Relaxed crystal structures

Ta4CoGe (I422), no spin, relaxed in r2SCAN:
{"group": "I422", "cell": {"a": 6.192, "c": 5.019}, "sites": [["Ta", "8j", 0.1592, 0.6592, 0.25], ["Co", "2a", 0, 0, 0], ["Ge", "2b", 0, 0, 0.5]]}

Ta4BeGe (P4/mcc), relaxed in r2SCAN:
{"group": "P4/mcc", "cell": {"a": 6.114, "c": 5.042}, "sites": [["Ta", "8m", 0.1456, 0.3242, 0], ["Be", "2a", 0, 0, 0.25], ["Ge", "2c", 0.5, 0.5, 0.25]]}

Ta5Ga2Ge (I4/mcm), relaxed in r2SCAN:
{"group": "I4/mcm", "cell": {"a": 10.178, "c": 5.116}, "sites": [["Ta", "4b", 0, 0.5, 0.25], ["Ta", "16k", 0.0747, 0.2219, 0], ["Ga", "8h", 0.1661, 0.6661, 0], ["Ge", "4a", 0, 0, 0.25]]}

Ta5GaGe2 (I4/mcm), relaxed in r2SCAN:
{"group": "I4/mcm", "cell": {"a": 10.134, "c": 5.136}, "sites": [["Ta", "4b", 0, 0.5, 0.25], ["Ta", "16k", 0.0755, 0.2226, 0], ["Ga", "4a", 0, 0, 0.25], ["Ge", "8h", 0.1657, 0.6657, 0]]}

Ta4AlGe (I422), relaxed in r2SCAN:
{"group": "I422", "cell": {"a": 6.283, "c": 5.12}, "sites": [["Ta", "8j", 0.1589, 0.6589, 0.25], ["Al", "2a", 0, 0, 0], ["Ge", "2b", 0, 0, 0.5]]}

Ta4NiGe (P4/mcc), relaxed in r2SCAN:
{"group": "P4/mcc", "cell": {"a": 6.254, "c": 4.952}, "sites": [["Ta", "8m", 0.148, 0.332, 0], ["Ni", "2a", 0, 0, 0.25], ["Ge", "2c", 0.5, 0.5, 0.25]]}

Hf2Ge (Pnma), relaxed in r2SCAN:
{"group": "Pnma", "cell": {"a": 7.152, "b": 3.826, "c": 8.575}, "sites": [["Hf", "4c", 0.0403, 0.25, 0.165], ["Hf", "4c", 0.1356, 0.25, 0.5628], ["Ge", "4c", 0.2471, 0.25, 0.862]]}
